Relaxed surfaces of Ti7C8V2Sn2 (P-3m1)

Miller indices refer to the conventional cell with roughly a = 3.0 Å, c = 27.1 Å. A slab's termination, or an adsorbate's site, needn't be the most stable one. Unless it was free, the lattice is the bulk crystal's, which may come from another functional.

A (0001) slab (16 C, 4 Sn, 14 Ti and 4 V atoms, net moment 1.4 μB), relaxed in r2SCAN:
38
Lattice="3.0675 0 0 -1.5338 2.6565 0 0 0 66.0547" pbc="T T F"
Sn 0 0 7.244
V 0 1.771 9.654
C 1.534 0.886 10.627
Ti 0 0 11.993
C 0 1.771 13.184
Ti 1.534 0.886 14.447
C 0 0 15.687
Ti 0 1.771 16.93
C 1.534 0.886 18.18
Ti 0 0 19.424
C 0 1.771 20.671
Ti 1.534 0.886 21.919
C 0 0 23.165
Ti 0 1.771 24.405
C 1.534 0.886 25.667
Ti 0 0 26.867
C 0 1.771 28.214
V 1.534 0.886 29.2
Sn 0 0 31.481
Sn 0 0 34.574
V 0 1.771 36.855
C 1.534 0.886 37.841
Ti 0 0 39.188
C 0 1.771 40.388
Ti 1.534 0.886 41.649
C 0 0 42.89
Ti 0 1.771 44.135
C 1.534 0.886 45.383
Ti 0 0 46.631
C 0 1.771 47.874
Ti 1.534 0.886 49.125
C 0 0 50.368
Ti 0 1.771 51.608
C 1.534 0.886 52.871
Ti 0 0 54.062
C 0 1.771 55.428
V 1.534 0.886 56.401
Sn 0 0 58.81
